Relaxed structures from a DFT study of the L12 Al3Sc(111) / one sheet of graphene / L12 Al3Sc(111) junction

They can include metastable forms and reference structures, such as a clean host or a free molecule. Learned potentials proposed many of the starting structures, and made any amorphous part.

One of the parted halves (45 Al, 32 C and 15 Sc atoms), relaxed in r2SCAN+rVV10 with the first 24 atoms held:
92
Lattice="9.9069 0 0 -4.9534 8.5796 0 0 0 39" pbc="T T F"
Al 1.651 0 6.5
Sc 6.605 0 6.5
Al -0.826 1.43 6.5
Al 4.128 1.43 6.5
Sc 1.651 2.86 6.5
Al 6.605 2.86 6.5
Al -0.826 4.29 6.5
Al 4.128 4.29 6.5
Sc -3.302 5.72 6.5
Al 1.651 5.72 6.5
Al -0.826 7.15 6.5
Al 4.128 7.15 6.5
Sc 3.302 0 8.864
Al 8.256 0 8.864
Al 0.826 1.43 8.864
Al 5.779 1.43 8.864
Sc -1.651 2.86 8.864
Al 3.302 2.86 8.864
Al 0.826 4.29 8.864
Al 5.779 4.29 8.864
Al -1.651 5.72 8.864
Sc 3.302 5.72 8.864
Al -4.128 7.15 8.864
Al 0.826 7.15 8.864
Al 4.948 0 11.237
Al 2.479 1.426 11.236
Al 7.432 1.434 11.236
Al -0.005 2.86 11.237
Al -2.475 4.286 11.236
Al 2.479 4.294 11.236
Al 4.948 5.72 11.237
Al 2.479 7.146 11.236
Al -2.475 7.154 11.236
Sc -0.001 0 11.251
Sc 4.953 2.86 11.251
Sc -0.001 5.72 11.251
Al 1.628 0 13.642
Sc 6.605 0 13.576
Al -0.815 1.411 13.643
Al 4.138 1.449 13.643
Sc 1.651 2.86 13.577
Al 6.582 2.86 13.641
Al -0.816 4.308 13.643
Al 4.138 4.271 13.643
Sc -3.302 5.72 13.577
Al 1.629 5.72 13.641
Al -0.816 7.131 13.643
Al 4.138 7.168 13.643
Sc 3.298 0 15.943
Sc 8.252 2.86 15.942
Sc 3.299 5.72 15.942
Al 8.278 0.001 16.093
Al 0.81 1.408 16.094
Al 5.764 1.452 16.091
Al 3.324 2.86 16.099
Al 0.808 4.313 16.087
Al 5.761 4.269 16.091
Al -1.628 5.719 16.091
Al 0.809 7.127 16.087
Al 5.762 7.171 16.094
C 0.005 0.331 19.792
C 2.482 0.331 19.794
C 4.959 0.331 19.81
C 7.435 0.331 19.801
C 1.243 1.047 19.79
C 3.721 1.046 19.798
C 6.197 1.046 19.803
C 8.674 1.046 19.79
C -1.233 2.476 19.784
C 1.244 2.476 19.791
C 3.72 2.477 19.793
C 6.196 2.476 19.793
C 0.006 3.192 19.792
C 2.482 3.191 19.792
C 4.959 3.191 19.792
C 7.435 3.192 19.787
C -2.471 4.622 19.797
C 0.005 4.622 19.808
C 2.481 4.621 19.794
C 4.959 4.621 19.787
C -1.233 5.336 19.81
C 1.243 5.337 19.81
C 3.72 5.336 19.786
C 6.197 5.336 19.794
C -3.71 6.766 19.796
C -1.233 6.766 19.816
C 1.243 6.766 19.817
C 3.72 6.767 19.792
C -2.471 7.481 19.803
C 0.005 7.481 19.82
C 2.481 7.481 19.805
C 4.959 7.481 19.793

One of the parted halves (45 Al and 15 Sc atoms), relaxed in r2SCAN+rVV10 with the first 24 atoms held:
60
Lattice="9.9069 0 0 -4.9534 8.5796 0 0 0 39" pbc="T T F"
Sc 0.088 0.22 30.595
Al 5.041 0.22 30.595
Al 2.565 1.65 30.595
Al 7.518 1.65 30.595
Al 0.088 3.08 30.595
Sc 5.041 3.08 30.595
Al -2.389 4.51 30.595
Al 2.565 4.51 30.595
Sc 0.088 5.94 30.595
Al 5.041 5.94 30.595
Al -2.389 7.37 30.595
Al 2.565 7.37 30.595
Al 1.739 0.22 32.958
Sc 6.692 0.22 32.958
Al -0.738 1.65 32.958
Al 4.216 1.65 32.958
Sc 1.739 3.08 32.958
Al 6.692 3.08 32.958
Al -0.738 4.51 32.958
Al 4.216 4.51 32.958
Sc -3.214 5.94 32.958
Al 1.739 5.94 32.958
Al -0.738 7.37 32.958
Al 4.216 7.37 32.958
Al 5.019 0.219 23.36
Al 2.58 1.629 23.362
Al 7.534 1.672 23.361
Al 0.066 3.08 23.357
Al -2.374 4.487 23.362
Al 2.581 4.532 23.363
Al 5.02 5.939 23.358
Al 2.58 7.349 23.356
Al -2.372 7.391 23.359
Sc 0.093 0.222 23.53
Sc 5.044 3.079 23.531
Sc 0.091 5.94 23.531
Al 1.762 0.22 25.82
Al 4.204 1.629 25.817
Al -0.748 1.67 25.818
Al 6.717 3.08 25.819
Al -0.748 4.49 25.818
Al 4.206 4.529 25.817
Al 1.763 5.94 25.819
Al 4.205 7.35 25.817
Al -0.749 7.39 25.818
Sc 6.693 0.219 25.876
Sc 1.739 3.08 25.876
Sc -3.214 5.94 25.876
Sc 3.391 0.22 28.209
Al 8.349 0.22 28.22
Al 0.911 1.646 28.222
Al 5.865 1.654 28.221
Sc -1.562 3.08 28.208
Al 3.395 3.08 28.22
Al 0.911 4.514 28.221
Al 5.865 4.506 28.221
Al -1.558 5.94 28.22
Sc 3.391 5.94 28.208
Al -4.042 7.373 28.222
Al 0.912 7.366 28.221
